Relaxed structures: Zn0.1875Cd0.8125Se/Cd0.5Mg0.5S0.4375Se0.5625 on Zn0.25Cd0.75Se(001)

Each layer is strained to the substrate's lattice, and an alloy is one quasirandom cell.

Bulk Cd0.5Mg0.5S0.4375Se0.5625, strained in its (001) plane (8 Cd, 8 Mg, 7 S and 9 Se atoms), relaxed in r2SCAN+rVV10:
32
Lattice="8.4825 0 0 0 8.4825 0 0 0 11.5083" pbc="T T T"
Mg 4.292 4.232 0.633
Mg 4.237 0.013 0.684
Cd 0.018 0.023 0.796
Mg 8.423 4.23 0.76
S 6.323 4.252 2.018
S 2.221 0.041 2.111
Se 2.152 4.184 2.075
S 6.275 8.474 2.06
Mg 2.154 2.046 3.507
Cd 6.336 2.13 3.452
Cd 2.197 6.403 3.539
Cd 6.288 6.353 3.484
Se 0.036 2.092 4.946
Se 4.208 2.15 5.007
S 4.263 6.331 5.038
Se 8.464 6.384 4.992
Mg 4.232 4.3 6.399
Cd 0.022 4.224 6.517
Cd 4.283 8.437 6.479
Cd 8.433 0.014 6.583
Se 6.274 4.193 7.938
S 6.321 0.044 8.005
Se 2.222 4.257 7.993
Se 2.153 0.002 8.057
Mg 6.252 2.064 9.39
Cd 6.283 6.399 9.408
Mg 2.208 2.149 9.465
Mg 2.208 6.354 9.473
S 4.257 2.106 10.842
Se 8.45 2.167 10.751
Se 0.034 6.325 10.824
S 4.201 6.378 10.905

A superlattice of the two layers (32 Cd, 12 Mg, 11 S, 37 Se and 4 Zn atoms), relaxed in r2SCAN:
96
Lattice="8.4825 0 0 0 8.4825 0 0 0 35.4816" pbc="T T T"
Cd 0.005 4.229 0.675
Cd 4.237 4.289 0.743
Zn 8.477 8.481 0.729
Cd 4.249 8.436 0.759
Se 1.989 8.471 2.172
Se 6.495 8.477 2.179
Se 2.093 4.248 2.276
Se 6.39 4.243 2.264
Cd 2.041 2.09 3.789
Cd 6.442 2.095 3.793
Cd 2.03 6.389 3.808
Cd 6.452 6.384 3.801
Se 4.24 2.113 5.244
Se 4.243 6.368 5.244
Se 0.001 2.119 5.484
Se 8.48 6.362 5.502
Cd 4.242 0 6.804
Zn 8.481 0.003 6.804
Zn -0.001 4.236 6.814
Cd 4.241 4.241 6.805
Se 2.005 0.001 8.214
Se 6.477 0.002 8.216
Se 2 4.24 8.243
Se 6.482 4.239 8.245
Cd 2.047 2.104 9.806
Cd 6.435 2.104 9.808
Cd 2.046 6.378 9.802
Cd 6.436 6.379 9.805
Se 4.24 2.119 11.274
Se 4.24 6.365 11.27
Se 0.001 2.009 11.478
Se 0.001 6.474 11.476
Cd 4.243 4.243 12.837
Zn 0.003 -0.001 12.904
Cd 4.235 -0.001 12.853
Cd 8.481 4.242 12.901
Se 2.021 0.001 14.326
Se 6.459 8.479 14.309
Se 2.144 4.242 14.427
Se 6.339 4.245 14.43
Cd 6.37 2.079 15.936
Cd 2.116 6.392 15.95
Cd 6.368 6.404 15.948
Cd 2.112 2.092 15.952
Se 4.248 2.085 17.516
Se 8.474 2.163 17.526
Se 0 6.328 17.523
Se 4.242 6.397 17.525
Mg 4.292 4.239 18.909
Cd 0.014 0 19.049
Mg 4.236 0.003 19
Mg 8.428 4.25 19
Se 2.145 4.198 20.332
S 6.335 4.256 20.275
S 6.284 8.469 20.346
S 2.206 0.035 20.391
Cd 6.336 2.138 21.724
Mg 2.14 2.059 21.757
Cd 6.295 6.345 21.764
Cd 2.19 6.398 21.823
Se 0.039 2.097 23.211
Se 4.193 2.163 23.261
S 4.264 6.33 23.313
Se 8.463 6.384 23.278
Mg 4.233 4.301 24.671
Cd 4.282 8.449 24.74
Cd 0.024 4.22 24.796
Cd 8.438 0.023 24.859
Se 6.269 4.185 26.203
Se 2.161 -0.001 26.33
S 6.319 0.052 26.275
Se 2.23 4.251 26.259
Mg 2.219 2.147 27.727
Mg 6.261 2.067 27.662
Mg 2.215 6.344 27.73
Cd 6.28 6.395 27.669
Se 8.46 2.18 28.998
S 4.263 2.114 29.1
Se 0.039 6.311 29.071
S 4.198 6.366 29.168
Mg 4.232 0.015 30.429
Mg 4.296 4.225 30.417
Cd 0.021 0.024 30.528
Mg 8.417 4.228 30.527
S 2.219 0.053 31.843
Se 2.138 4.182 31.842
S 6.332 4.249 31.801
S 6.276 8.475 31.782
Cd 6.357 2.105 33.213
Cd 6.3 6.378 33.24
Mg 2.126 2.039 33.254
Cd 2.184 6.417 33.281
Se 0.037 1.984 34.739
Se 4.2 2.115 34.727
S 4.255 6.367 34.756
Se 8.47 6.487 34.763
